Relaxed structures from a DFT study of these cases:
- tricarbonyl(2,3-dimethylbutadiene)ruthenium adsorbed on a full inhibitor layer of (dimethylamino)trimethylsilane (bound by SiMe3(NMe2) → SiC5H14N* + ½ H2; 1.9 per nm²) on bare Ru(0001)
- the reaction Ru(dmbd)(CO)3 → C9H9O3Ru* + H* (by C-H scission; Ru(dmbd)(CO)3 = tricarbonyl(2,3-dimethylbutadiene)ruthenium) at a full inhibitor layer of (dimethylamino)trimethylsilane (bound by SiMe3(NMe2) → SiC5H14N* + ½ H2; 1.9 per nm²) on bare Ru(0001)
- the reaction Ru(dmbd)(CO)3 → Ru(dmbd)(CO)2* + CO* (Ru(dmbd)(CO)3 = tricarbonyl(2,3-dimethylbutadiene)ruthenium) at a full inhibitor layer of (dimethylamino)trimethylsilane (bound by SiMe3(NMe2) → SiC5H14N* + ½ H2; 1.9 per nm²) on bare Ru(0001)
- the reaction Ru(dmbd)(CO)3 → Ru(dmbd)(CO)3* (between the inhibitors; Ru(dmbd)(CO)3 = tricarbonyl(2,3-dimethylbutadiene)ruthenium) at a full inhibitor layer of (dimethylamino)trimethylsilane (bound by SiMe3(NMe2) → SiC5H14N* + ½ H2; 1.9 per nm²) on bare Ru(0001)
- tricarbonyl(2,3-dimethylbutadiene)ruthenium adsorbed on a full inhibitor layer of (dimethylamino)trimethylsilane (bound by SiMe3(NMe2) → SiC5H14N* + ½ H2; 1.9 per nm²), less one molecule per cell, on bare Ru(0001)
- the reaction Ru(dmbd)(CO)3 → Ru(dmbd)(CO)2* + CO* (Ru(dmbd)(CO)3 = tricarbonyl(2,3-dimethylbutadiene)ruthenium) at a full inhibitor layer of (dimethylamino)trimethylsilane (bound by SiMe3(NMe2) → SiC5H14N* + ½ H2; 1.9 per nm²), less one molecule per cell, on bare Ru(0001)

They can include metastable forms and reference structures, such as a clean host or a free molecule. Learned potentials proposed many of the starting structures, and made any amorphous part.

A slab (C24H52N3O3Ru101Si3), relaxed in r2SCAN+rVV10 with the first 50 atoms held:
186
Lattice="13.485 0 0 -6.7425 11.6784 0 0 0 30" pbc="T T F"
Ru 0 1.557 6
Ru 2.697 1.557 6
Ru 5.394 1.557 6
Ru 8.091 1.557 6
Ru 10.788 1.557 6
Ru -1.349 3.893 6
Ru 1.348 3.893 6
Ru 4.045 3.893 6
Ru 6.742 3.893 6
Ru 9.439 3.893 6
Ru -2.697 6.229 6
Ru 0 6.229 6
Ru 2.697 6.229 6
Ru 5.394 6.229 6
Ru 8.091 6.229 6
Ru -4.046 8.564 6
Ru -1.349 8.564 6
Ru 1.348 8.564 6
Ru 4.045 8.564 6
Ru 6.742 8.564 6
Ru -5.394 10.9 6
Ru -2.697 10.9 6
Ru 0 10.9 6
Ru 2.697 10.9 6
Ru 5.394 10.9 6
Ru 1.348 0.779 8.126
Ru 4.045 0.779 8.126
Ru 6.742 0.779 8.126
Ru 9.439 0.779 8.126
Ru 12.136 0.779 8.126
Ru 0 3.114 8.126
Ru 2.697 3.114 8.126
Ru 5.394 3.114 8.126
Ru 8.091 3.114 8.126
Ru 10.788 3.114 8.126
Ru -1.349 5.45 8.126
Ru 1.348 5.45 8.126
Ru 4.045 5.45 8.126
Ru 6.742 5.45 8.126
Ru 9.439 5.45 8.126
Ru -2.697 7.786 8.126
Ru 0 7.786 8.126
Ru 2.697 7.786 8.126
Ru 5.394 7.786 8.126
Ru 8.091 7.786 8.126
Ru -4.046 10.121 8.126
Ru -1.349 10.121 8.126
Ru 1.348 10.121 8.126
Ru 4.045 10.121 8.126
Ru 6.742 10.121 8.126
Ru 2.697 1.539 10.239
Ru 1.343 3.897 10.239
Ru 4.052 3.9 10.234
Ru -2.686 6.221 10.23
Ru 2.702 6.233 10.241
Ru 1.349 8.563 10.247
Ru 4.041 8.564 10.245
Ru -5.389 10.928 10.23
Ru -2.711 10.896 10.234
Ru 0.011 10.913 10.221
Ru 2.689 10.904 10.25
Ru 5.382 10.906 10.239
Ru 5.406 1.543 10.266
Ru 8.099 1.549 10.268
Ru 0.017 1.562 10.274
Ru 10.783 1.56 10.258
Ru -1.349 3.904 10.259
Ru 6.746 3.894 10.258
Ru 9.437 3.893 10.252
Ru -0.003 6.22 10.254
Ru 5.401 6.233 10.25
Ru 8.087 6.223 10.261
Ru -4.055 8.56 10.261
Ru -1.353 8.553 10.254
Ru 6.747 8.559 10.25
Ru 12.132 0.776 12.267
Ru -0.023 3.119 12.319
Ru 5.399 3.116 12.258
Ru 8.117 3.127 12.281
Ru 10.767 3.136 12.275
Ru 2.709 3.152 12.283
Ru 9.451 5.443 12.275
Ru 1.375 5.474 12.281
Ru 4.036 5.471 12.264
Ru 8.074 7.74 12.344
Ru -2.681 7.822 12.334
Ru 0.039 7.776 12.285
Ru 2.689 7.781 12.282
Ru 5.366 7.787 12.288
Ru -1.272 10.119 12.305
Ru 1.348 10.086 12.285
Ru 4.025 10.097 12.266
Ru 6.687 10.109 12.291
Ru 4.084 0.8 12.403
Ru 6.745 0.775 12.37
Ru 9.457 0.763 12.397
Ru 6.728 5.433 12.387
Ru -1.334 5.467 12.415
Ru 1.316 0.788 12.455
Ru -4.057 10.114 12.455
C -2.667 9.321 13.671
C -5.539 10.999 13.916
C 3.251 1.619 13.996
C -0.098 2.805 14.416
O 3.093 2.786 14.4
O 6.89 10.514 14.4
C 6.601 0.77 14.526
C 8.153 7.709 14.476
H 4.675 8.044 14.459
H 1.568 9.335 14.53
H 0.797 2.231 14.646
H 10.731 2.344 14.633
H 7.435 3.435 14.604
H 4.381 5.367 14.602
H 2.018 5.64 14.559
H 3.814 10.36 14.595
H 11.664 0.069 14.724
N 9.604 0.579 14.692
H 5.09 3.737 14.698
N 6.501 5.304 14.677
N -1.21 5.575 14.744
H 0.07 7.268 14.717
H 8.149 8.763 14.737
H 5.732 0.153 14.79
H -0.929 2.187 14.766
H -3.273 5.918 14.762
H 9.118 7.329 14.819
O -2.308 9.758 14.784
H 6.37 1.774 14.894
Ru -3.832 11.495 14.868
C 5.189 4.769 15.046
H -1.646 7.62 15.007
H 10.675 4.247 15.094
H 8.505 4.776 15.051
C 3.959 11.348 15.056
C 9.934 1.903 15.237
H 9.07 2.557 15.182
C 7.507 4.366 15.183
C -0.841 6.923 15.22
C -2.548 5.285 15.279
Si 8.025 0.031 15.409
Si -0.023 4.361 15.386
Si 6.788 6.942 15.394
C 5.189 7.897 15.426
C 1.634 5.209 15.499
C 1.262 9.845 15.459
H 0.239 9.521 15.67
H 2.376 4.482 15.833
H 5.421 8.894 15.809
H 1.876 2.138 16.116
H 5.045 4.767 16.139
H 4.458 7.425 16.09
H 4.018 11.202 16.147
H 7.344 4.127 16.245
H 1.59 6.025 16.226
C 1.947 1.079 16.315
H 10.274 1.838 16.28
H -0.657 6.924 16.305
H 1.921 9.471 16.25
H -2.605 5.488 16.358
H -4.278 9.079 16.464
H 1.009 0.625 16.62
C -4.477 10.139 16.558
H 4.135 2.569 16.722
H -5.513 10.399 16.729
C 3.193 0.665 16.89
C -3.407 10.939 17.025
H -1.258 10.783 17.052
C 8.095 0.568 17.221
H 5.251 1.274 17.179
C -0.504 4.018 17.178
C 7.228 6.678 17.209
C 4.237 1.653 17.305
H -1.437 3.458 17.267
H 8.213 6.225 17.341
H -2.111 9.26 17.318
H 7.955 1.644 17.351
C -2.133 10.33 17.516
H 0.284 3.403 17.626
H 9.039 0.292 17.701
H 6.498 6.067 17.748
H 7.254 7.656 17.699
H 7.302 0.066 17.78
H -0.591 4.923 17.786
H 4.105 1.915 18.361
H -2.058 10.486 18.597

A slab (C24H52N3O3Ru101Si3), relaxed in r2SCAN+rVV10 with the first 50 atoms held:
186
Lattice="13.485 0 0 -6.7425 11.6784 0 0 0 30" pbc="T T F"
Ru 0 1.557 6
Ru 2.697 1.557 6
Ru 5.394 1.557 6
Ru 8.091 1.557 6
Ru 10.788 1.557 6
Ru -1.349 3.893 6
Ru 1.348 3.893 6
Ru 4.045 3.893 6
Ru 6.742 3.893 6
Ru 9.439 3.893 6
Ru -2.697 6.229 6
Ru 0 6.229 6
Ru 2.697 6.229 6
Ru 5.394 6.229 6
Ru 8.091 6.229 6
Ru -4.046 8.564 6
Ru -1.349 8.564 6
Ru 1.348 8.564 6
Ru 4.045 8.564 6
Ru 6.742 8.564 6
Ru -5.394 10.9 6
Ru -2.697 10.9 6
Ru 0 10.9 6
Ru 2.697 10.9 6
Ru 5.394 10.9 6
Ru 1.348 0.779 8.126
Ru 4.045 0.779 8.126
Ru 6.742 0.779 8.126
Ru 9.439 0.779 8.126
Ru 12.136 0.779 8.126
Ru 0 3.114 8.126
Ru 2.697 3.114 8.126
Ru 5.394 3.114 8.126
Ru 8.091 3.114 8.126
Ru 10.788 3.114 8.126
Ru -1.349 5.45 8.126
Ru 1.348 5.45 8.126
Ru 4.045 5.45 8.126
Ru 6.742 5.45 8.126
Ru 9.439 5.45 8.126
Ru -2.697 7.786 8.126
Ru 0 7.786 8.126
Ru 2.697 7.786 8.126
Ru 5.394 7.786 8.126
Ru 8.091 7.786 8.126
Ru -4.046 10.121 8.126
Ru -1.349 10.121 8.126
Ru 1.348 10.121 8.126
Ru 4.045 10.121 8.126
Ru 6.742 10.121 8.126
Ru 5.397 1.564 10.246
Ru 8.093 1.553 10.248
Ru 10.787 1.558 10.243
Ru -1.348 3.887 10.248
Ru 4.042 3.896 10.23
Ru -4.04 8.564 10.243
Ru -1.347 8.557 10.228
Ru 1.337 8.567 10.247
Ru 4.046 8.57 10.236
Ru 6.742 8.578 10.233
Ru 5.396 10.911 10.238
Ru 0.004 1.564 10.261
Ru 2.694 1.577 10.252
Ru 1.344 3.893 10.258
Ru 6.755 3.9 10.264
Ru 9.437 3.902 10.252
Ru -2.71 6.217 10.265
Ru 0 6.228 10.26
Ru 2.698 6.224 10.251
Ru 5.403 6.223 10.26
Ru 8.09 6.214 10.289
Ru -5.401 10.909 10.275
Ru -2.688 10.886 10.264
Ru 0.013 10.887 10.251
Ru 2.69 10.889 10.251
Ru 1.391 0.789 12.33
Ru 4.043 0.759 12.272
Ru 6.733 0.767 12.295
Ru 9.477 0.779 12.276
Ru 12.097 0.773 12.298
Ru 2.687 3.097 12.35
Ru 5.391 3.121 12.281
Ru 8.126 3.093 12.303
Ru 10.781 3.089 12.271
Ru -1.348 5.475 12.285
Ru 1.36 5.479 12.305
Ru 4.024 5.463 12.266
Ru -2.662 7.799 12.283
Ru -0.02 7.778 12.283
Ru 2.716 7.777 12.273
Ru 5.334 7.785 12.272
Ru 8.067 7.816 12.289
Ru -4.009 10.115 12.299
Ru 4.068 10.107 12.275
Ru -1.331 10.155 12.341
Ru -0.045 3.136 12.394
Ru 6.711 5.423 12.4
Ru 9.441 5.481 12.389
Ru 1.407 10.089 12.399
Ru 6.76 10.075 12.419
H 6.742 11.662 13.327
C -1.079 11.366 14.102
H 6.415 0.557 14.201
H 7.859 8.088 14.204
H 8.299 2.458 14.342
C 7.231 9.028 14.266
C 2.518 2.352 14.362
H 5.94 3.063 14.378
H 1.402 5.932 14.374
H 1.97 1.382 14.458
C 9.38 5.855 14.525
H 4.755 0.105 14.573
H 4.578 4.219 14.621
H -0.866 5.247 14.647
H 6.255 8.687 14.606
N -0.198 3.227 14.73
N 6.492 5.099 14.723
H -0.461 7.731 14.733
H -3.568 9.554 14.716
N 1.501 10.113 14.711
H 3.226 11.325 14.698
H 11.804 1.729 14.835
H 3.5 2.163 14.814
H -2.135 4.008 14.768
H 5.049 6.645 14.836
H 9.179 6.909 14.753
H 8.454 0.529 14.895
C 5.592 3.957 14.94
H 1.75 8.017 14.893
H 3.247 8.954 14.908
H -3.119 5.68 14.962
C -1.137 4.29 15.114
H -0.041 1.155 15.158
C 2.239 11.3 15.176
C -0.728 1.981 15.32
C 8.48 2.968 15.309
Si 1.477 3.536 15.326
C 1.783 5.377 15.255
H 2.849 5.608 15.323
C 2.208 8.936 15.253
C -5.626 9.899 15.276
Si -0.224 10.176 15.267
Si 8.154 4.8 15.397
C 5.882 6.245 15.431
H -1.916 8.394 15.44
C -4.208 10.164 15.362
H -3.876 11.195 15.445
C -0.828 8.428 15.497
H 5.101 10.723 15.524
H 9.528 2.764 15.551
H 6.617 7.031 15.586
H 7.858 2.449 16.046
H 5.552 3.657 16
H 1.283 5.839 16.114
H -1.172 4.435 16.205
C 7.064 10.513 16.289
H 2.371 11.287 16.267
H -0.894 2.104 16.399
H 5.507 5.937 16.415
H 2.2 8.941 16.355
H 5.332 9.206 16.385
C 5.59 10.267 16.392
H -0.531 8.053 16.483
H 1.747 0.393 16.813
H 6.804 0.327 16.963
C -0.259 10.961 16.972
C 1.532 3.257 17.189
C -5.753 11.397 17.192
C 7.984 5.061 17.256
C -3.774 7.821 17.291
H 5.182 10.716 17.298
H -1.291 10.942 17.33
O -3.052 6.932 17.378
Ru -4.78 9.447 17.382
H 1.416 2.229 17.518
H 2.503 3.611 17.554
H 7.781 6.088 17.557
H 0.772 3.861 17.694
H 7.182 4.431 17.653
H 8.91 4.752 17.749
H 0.345 10.424 17.709
H 0.41 0.112 18.02
C -3.551 10.255 18.582
C 7.494 8.732 18.671
O 6.726 8.299 19.406
O -2.912 10.794 19.368

A slab (C24H52N3O3Ru101Si3), relaxed in r2SCAN+rVV10 with the first 50 atoms held:
186
Lattice="13.485 0 0 -6.7425 11.6784 0 0 0 30" pbc="T T F"
Ru 0 1.557 6
Ru 2.697 1.557 6
Ru 5.394 1.557 6
Ru 8.091 1.557 6
Ru 10.788 1.557 6
Ru -1.349 3.893 6
Ru 1.348 3.893 6
Ru 4.045 3.893 6
Ru 6.742 3.893 6
Ru 9.439 3.893 6
Ru -2.697 6.229 6
Ru 0 6.229 6
Ru 2.697 6.229 6
Ru 5.394 6.229 6
Ru 8.091 6.229 6
Ru -4.046 8.564 6
Ru -1.349 8.564 6
Ru 1.348 8.564 6
Ru 4.045 8.564 6
Ru 6.742 8.564 6
Ru -5.394 10.9 6
Ru -2.697 10.9 6
Ru 0 10.9 6
Ru 2.697 10.9 6
Ru 5.394 10.9 6
Ru 1.348 0.779 8.126
Ru 4.045 0.779 8.126
Ru 6.742 0.779 8.126
Ru 9.439 0.779 8.126
Ru 12.136 0.779 8.126
Ru 0 3.114 8.126
Ru 2.697 3.114 8.126
Ru 5.394 3.114 8.126
Ru 8.091 3.114 8.126
Ru 10.788 3.114 8.126
Ru -1.349 5.45 8.126
Ru 1.348 5.45 8.126
Ru 4.045 5.45 8.126
Ru 6.742 5.45 8.126
Ru 9.439 5.45 8.126
Ru -2.697 7.786 8.126
Ru 0 7.786 8.126
Ru 2.697 7.786 8.126
Ru 5.394 7.786 8.126
Ru 8.091 7.786 8.126
Ru -4.046 10.121 8.126
Ru -1.349 10.121 8.126
Ru 1.348 10.121 8.126
Ru 4.045 10.121 8.126
Ru 6.742 10.121 8.126
Ru 5.395 1.568 10.246
Ru 8.096 1.554 10.244
Ru 10.791 1.557 10.246
Ru -1.347 3.889 10.243
Ru 4.046 3.902 10.224
Ru 9.437 3.896 10.235
Ru -4.038 8.562 10.237
Ru -1.348 8.562 10.229
Ru 1.341 8.57 10.247
Ru 4.049 8.569 10.239
Ru 5.394 10.902 10.242
Ru 0.006 1.561 10.262
Ru 2.695 1.576 10.257
Ru 1.345 3.897 10.254
Ru 6.753 3.894 10.257
Ru -2.707 6.215 10.265
Ru 0.003 6.23 10.257
Ru 2.7 6.23 10.25
Ru 5.404 6.224 10.257
Ru 8.089 6.207 10.274
Ru 6.736 8.582 10.258
Ru -5.406 10.909 10.281
Ru -2.693 10.884 10.267
Ru 0.01 10.885 10.25
Ru 2.69 10.889 10.257
Ru 1.394 0.822 12.322
Ru 4.06 0.762 12.278
Ru 6.732 0.785 12.293
Ru 9.463 0.794 12.276
Ru 12.112 0.79 12.307
Ru 2.694 3.112 12.341
Ru 5.388 3.122 12.273
Ru 8.118 3.096 12.297
Ru 10.776 3.092 12.264
Ru -1.346 5.474 12.281
Ru 1.367 5.484 12.304
Ru 4.03 5.468 12.266
Ru -2.653 7.787 12.277
Ru -0.013 7.779 12.281
Ru 2.721 7.788 12.278
Ru 5.353 7.776 12.289
Ru 8.064 7.755 12.258
Ru -4.068 10.096 12.323
Ru 4.07 10.102 12.307
Ru -1.331 10.163 12.336
Ru -0.052 3.135 12.379
Ru 6.714 5.421 12.404
Ru 9.441 5.476 12.366
Ru 1.392 10.096 12.399
Ru 6.816 10.119 12.459
H 5.424 10.902 13.373
C -1.142 11.446 14.062
H 6.377 0.611 14.191
H -4.328 9.564 14.176
C 2.441 2.311 14.302
C -5.465 9.667 14.274
H 1.849 1.357 14.384
H 8.431 2.582 14.428
H 1.463 5.924 14.392
C 9.369 6.061 14.444
H 7.699 8.626 14.438
H 4.693 0.211 14.515
H 5.976 3.167 14.577
H -0.834 5.285 14.65
H 9.008 7.091 14.616
N -0.243 3.243 14.706
H -2.159 4.103 14.737
H 4.632 4.328 14.716
N 6.548 5.21 14.716
H -0.608 7.786 14.658
N 1.387 10.15 14.732
H 3.099 11.387 14.739
H 11.713 1.79 14.788
H 3.403 2.064 14.769
H 5.072 6.725 14.768
H -3.117 6.049 14.894
H 1.567 8.053 14.95
H 3.096 8.929 14.914
H 8.32 0.568 14.954
H -0.148 1.152 15.074
C 5.645 4.099 15.062
C -1.152 4.332 15.098
H 5.551 9.036 15.14
Si -0.35 10.218 15.237
C 2.114 11.339 15.218
C -0.806 1.998 15.268
Si 1.441 3.504 15.296
C 1.781 5.341 15.278
C 5.975 6.43 15.318
H 6.694 7.246 15.266
H -2.083 8.473 15.293
C 2.067 8.96 15.282
C 8.57 3.123 15.38
Si 8.224 4.955 15.376
H 2.847 5.544 15.404
C -0.997 8.48 15.414
C -5.623 10.441 15.54
H -3.549 10.981 15.609
H 9.609 2.942 15.673
H 4.686 10.451 15.685
C 5.431 9.71 15.984
H 7.929 2.637 16.124
H 5.613 3.925 16.149
H 1.252 5.792 16.126
C -4.496 11.136 16.117
H -1.191 4.459 16.191
C 6.685 10.433 16.348
H 2.244 11.305 16.309
H -0.959 2.095 16.351
H 5.719 6.269 16.374
H -0.763 8.086 16.408
H 2.084 8.987 16.383
H 2.125 0.464 16.495
H 5.023 9.166 16.84
H 6.566 0.332 16.997
C -0.453 10.954 16.964
C 1.529 3.166 17.15
C 8.126 5.345 17.212
H -1.491 10.876 17.308
H 1.447 2.122 17.447
H 7.916 6.392 17.422
H 2.5 3.523 17.507
O -3.051 7.522 17.524
C -3.836 8.36 17.479
H 0.402 0.519 17.565
C 6.726 11.2 17.568
H 0.768 3.73 17.697
H 7.361 4.741 17.71
H 9.084 5.105 17.681
Ru -5.151 9.742 17.687
H 0.164 10.415 17.689
H 5.865 11.096 18.221
C 7.22 8.588 18.72
C -4.239 10.659 19.082
O 6.483 7.947 19.323
O -3.723 11.27 19.903

A slab (C19H38N2O3Ru101Si2), relaxed in r2SCAN+rVV10 with the first 50 atoms held:
165
Lattice="13.485 0 0 -6.7425 11.6784 0 0 0 25" pbc="T T F"
Ru 0 1.557 6
Ru 2.697 1.557 6
Ru 5.394 1.557 6
Ru 8.091 1.557 6
Ru 10.788 1.557 6
Ru -1.349 3.893 6
Ru 1.348 3.893 6
Ru 4.045 3.893 6
Ru 6.742 3.893 6
Ru 9.439 3.893 6
Ru -2.697 6.229 6
Ru 0 6.229 6
Ru 2.697 6.229 6
Ru 5.394 6.229 6
Ru 8.091 6.229 6
Ru -4.046 8.564 6
Ru -1.349 8.564 6
Ru 1.348 8.564 6
Ru 4.045 8.564 6
Ru 6.742 8.564 6
Ru -5.394 10.9 6
Ru -2.697 10.9 6
Ru 0 10.9 6
Ru 2.697 10.9 6
Ru 5.394 10.9 6
Ru 1.348 0.779 8.126
Ru 4.045 0.779 8.126
Ru 6.742 0.779 8.126
Ru 9.439 0.779 8.126
Ru 12.136 0.779 8.126
Ru 0 3.114 8.126
Ru 2.697 3.114 8.126
Ru 5.394 3.114 8.126
Ru 8.091 3.114 8.126
Ru 10.788 3.114 8.126
Ru -1.349 5.45 8.126
Ru 1.348 5.45 8.126
Ru 4.045 5.45 8.126
Ru 6.742 5.45 8.126
Ru 9.439 5.45 8.126
Ru -2.697 7.786 8.126
Ru 0 7.786 8.126
Ru 2.697 7.786 8.126
Ru 5.394 7.786 8.126
Ru 8.091 7.786 8.126
Ru -4.046 10.121 8.126
Ru -1.349 10.121 8.126
Ru 1.348 10.121 8.126
Ru 4.045 10.121 8.126
Ru 6.742 10.121 8.126
Ru 8.095 1.549 10.247
Ru 5.388 1.567 10.245
Ru 6.737 3.878 10.24
Ru -2.7 6.232 10.231
Ru 0.006 6.223 10.249
Ru 5.395 6.232 10.236
Ru 8.086 6.214 10.217
Ru -4.033 8.56 10.235
Ru -1.35 8.558 10.224
Ru 4.044 8.558 10.246
Ru 6.733 8.563 10.247
Ru 5.39 10.904 10.249
Ru 0.007 1.568 10.253
Ru 2.687 1.565 10.256
Ru 10.779 1.557 10.256
Ru -1.346 3.894 10.258
Ru 1.342 3.889 10.258
Ru 4.043 3.901 10.268
Ru 9.442 3.913 10.271
Ru 2.691 6.227 10.265
Ru 1.347 8.578 10.265
Ru -5.387 10.913 10.254
Ru -2.695 10.889 10.259
Ru 0.008 10.886 10.253
Ru 2.692 10.897 10.259
Ru 1.334 0.76 12.344
Ru 4.051 0.772 12.286
Ru 6.706 0.788 12.291
Ru 9.469 0.771 12.29
Ru 12.106 0.759 12.272
Ru 2.709 3.124 12.313
Ru 5.374 3.108 12.28
Ru 8.1 3.08 12.326
Ru 10.796 3.114 12.286
Ru -1.352 5.482 12.282
Ru 1.324 5.483 12.284
Ru 4.013 5.459 12.335
Ru -2.665 7.769 12.284
Ru -0.014 7.765 12.281
Ru 2.665 7.784 12.29
Ru 8.092 7.82 12.341
Ru -4.037 10.105 12.311
Ru 4.085 10.115 12.287
Ru 6.706 10.132 12.283
Ru -1.335 10.161 12.32
Ru -0.024 3.125 12.395
Ru 6.743 5.422 12.359
Ru 9.435 5.48 12.432
Ru 5.396 7.842 12.401
Ru 1.386 10.115 12.408
C 5.554 6.371 13.841
C 8.385 4.721 13.953
C 8.621 8.265 14.138
C -1.183 11.443 14.055
H 6.285 0.651 14.193
H 3.013 3.651 14.347
O 4.53 5.892 14.406
H 4.623 0.16 14.505
C 1.194 0.476 14.459
O 8.375 3.581 14.461
H 11.21 3.212 14.641
N -0.151 3.155 14.677
Ru 7.514 6.534 14.655
O -4.289 9.182 14.684
N 1.41 10.231 14.713
H -6.427 11.556 14.743
H 8.378 0.676 14.823
H 11.911 1.582 14.836
H -0.876 5.136 14.823
H -0.598 7.805 14.755
H 3.149 11.427 14.758
H -4.674 11.592 14.811
H 0.891 4.997 14.869
H 1.693 8.134 14.927
H 3.175 9.101 14.974
C -1.462 2.634 15.114
C -0.041 4.531 15.201
Si -0.33 10.267 15.241
C 2.131 11.442 15.17
Si 1.181 2.094 15.324
C 2.786 3.047 15.253
C 2.127 9.069 15.289
H 3.629 2.363 15.39
H -2.048 8.538 15.418
C -0.957 8.529 15.494
H 6.701 4.139 15.94
H 2.829 3.79 16.057
H 6.864 8.921 16.097
H 11.902 2.736 16.202
C 6.699 5.194 16.187
C 6.779 7.849 16.249
H -0.08 4.538 16.301
H 2.199 11.47 16.265
H 2.09 9.088 16.388
H 5.738 5.59 16.483
H 5.778 7.505 16.484
H -0.679 8.176 16.494
H 10.03 5.333 16.725
C 7.907 5.756 16.692
H 8.982 3.907 16.75
C 7.934 7.18 16.76
H 6.577 0.45 16.927
C -0.41 11.064 16.943
H -3.421 7.52 16.956
C 9.089 4.93 17.105
H -4.419 8.97 17.101
C 0.831 1.843 17.159
H -0.029 1.191 17.331
C -4.371 7.908 17.324
H -1.435 10.967 17.313
H 1.701 1.35 17.603
H 0.672 2.773 17.712
H 0.242 10.572 17.671
H 9.151 4.911 18.198
H -4.375 7.784 18.413

A slab (C19H38N2O3Ru101Si2), relaxed in r2SCAN+rVV10 with the first 50 atoms held:
165
Lattice="13.485 0 0 -6.7425 11.6784 0 0 0 25" pbc="T T F"
Ru 0 1.557 6
Ru 2.697 1.557 6
Ru 5.394 1.557 6
Ru 8.091 1.557 6
Ru 10.788 1.557 6
Ru -1.349 3.893 6
Ru 1.348 3.893 6
Ru 4.045 3.893 6
Ru 6.742 3.893 6
Ru 9.439 3.893 6
Ru -2.697 6.229 6
Ru 0 6.229 6
Ru 2.697 6.229 6
Ru 5.394 6.229 6
Ru 8.091 6.229 6
Ru -4.046 8.564 6
Ru -1.349 8.564 6
Ru 1.348 8.564 6
Ru 4.045 8.564 6
Ru 6.742 8.564 6
Ru -5.394 10.9 6
Ru -2.697 10.9 6
Ru 0 10.9 6
Ru 2.697 10.9 6
Ru 5.394 10.9 6
Ru 1.348 0.779 8.126
Ru 4.045 0.779 8.126
Ru 6.742 0.779 8.126
Ru 9.439 0.779 8.126
Ru 12.136 0.779 8.126
Ru 0 3.114 8.126
Ru 2.697 3.114 8.126
Ru 5.394 3.114 8.126
Ru 8.091 3.114 8.126
Ru 10.788 3.114 8.126
Ru -1.349 5.45 8.126
Ru 1.348 5.45 8.126
Ru 4.045 5.45 8.126
Ru 6.742 5.45 8.126
Ru 9.439 5.45 8.126
Ru -2.697 7.786 8.126
Ru 0 7.786 8.126
Ru 2.697 7.786 8.126
Ru 5.394 7.786 8.126
Ru 8.091 7.786 8.126
Ru -4.046 10.121 8.126
Ru -1.349 10.121 8.126
Ru 1.348 10.121 8.126
Ru 4.045 10.121 8.126
Ru 6.742 10.121 8.126
Ru 0.003 1.568 10.248
Ru 5.391 1.558 10.244
Ru 6.749 3.882 10.22
Ru 9.442 3.904 10.243
Ru 5.391 6.235 10.23
Ru 8.077 6.221 10.219
Ru -4.038 8.552 10.241
Ru -1.348 8.558 10.237
Ru -5.395 10.913 10.248
Ru 2.693 1.564 10.26
Ru 8.093 1.558 10.252
Ru 10.786 1.558 10.27
Ru -1.35 3.894 10.25
Ru 1.345 3.888 10.255
Ru 4.045 3.897 10.255
Ru -2.716 6.223 10.254
Ru 0 6.224 10.256
Ru 2.689 6.229 10.258
Ru 1.349 8.579 10.266
Ru 4.046 8.561 10.252
Ru 6.748 8.558 10.267
Ru -2.685 10.893 10.259
Ru 0.007 10.886 10.251
Ru 2.693 10.893 10.256
Ru 5.39 10.905 10.261
Ru 1.342 0.756 12.322
Ru 4.061 0.778 12.281
Ru 6.748 0.828 12.269
Ru 9.455 0.799 12.299
Ru 12.114 0.771 12.281
Ru 2.72 3.12 12.318
Ru 5.426 3.09 12.273
Ru 8.086 3.102 12.296
Ru 10.766 3.108 12.292
Ru 6.743 5.401 12.302
Ru -1.331 5.471 12.28
Ru 1.325 5.477 12.277
Ru 4.02 5.462 12.313
Ru -2.672 7.784 12.287
Ru -0.002 7.77 12.298
Ru 2.669 7.782 12.288
Ru -4.039 10.121 12.283
Ru -1.365 10.149 12.327
Ru 4.085 10.12 12.292
Ru 6.714 10.133 12.294
Ru -0.006 3.12 12.391
Ru 5.399 7.845 12.396
Ru 8.116 7.829 12.392
Ru 1.363 10.146 12.397
Ru 9.439 5.447 12.548
C 5.505 6.333 13.821
H 3.193 3.612 14.248
C 10.127 5.686 14.241
C 1.324 0.423 14.426
O 4.445 5.902 14.367
C 8.331 8.234 14.373
C -1.591 10.666 14.39
H 5.141 0.071 14.61
H 9.421 0.339 14.586
Ru 7.395 6.452 14.597
H 0.105 7.478 14.556
N 0.004 3.127 14.669
H 11.369 3.199 14.721
N 1.416 10.31 14.674
H 7.69 0.704 14.819
H 1.123 4.929 14.804
H -2.527 10.249 14.79
H -6.27 11.49 14.756
H -4.518 11.563 14.752
H 12.062 1.575 14.917
H -0.64 5.134 14.861
H 2.328 8.398 14.878
H 3.453 9.768 14.867
O -4.673 9.113 15.021
C 8.491 0.009 15.087
C 2.952 2.987 15.142
C -1.292 2.631 15.176
C 0.188 4.501 15.184
C 2.471 9.427 15.219
Si 1.34 2.049 15.272
H 3.79 2.294 15.265
H 6.898 3.694 15.326
O -2.802 5.877 15.258
Si -0.225 9.865 15.342
C -0.307 8.009 15.432
H -1.344 7.687 15.537
C 6.713 4.684 15.736
H 3.012 3.73 15.946
H 5.673 4.896 15.943
H 9.174 3.694 16.143
H 8.668 0.065 16.17
H -1.359 2.75 16.266
H 0.212 4.51 16.283
C 6.468 7.302 16.347
H 0.253 7.642 16.299
H 2.472 9.445 16.319
H 6.446 8.385 16.426
C 7.76 5.261 16.499
H 5.499 6.826 16.456
C 7.653 6.647 16.812
C 8.905 4.399 16.933
C 1.065 1.812 17.12
C -0.273 10.475 17.122
H 9.792 4.952 17.226
H -3.755 7.112 17.212
H -0.343 11.563 17.193
H 0.211 1.164 17.329
H -4.877 8.456 17.433
H 1.951 1.316 17.527
C 8.731 7.382 17.552
H -1.174 10.062 17.587
H 0.933 2.745 17.674
H 0.58 10.146 17.721
H 8.563 3.811 17.792
H 8.662 7.148 18.62
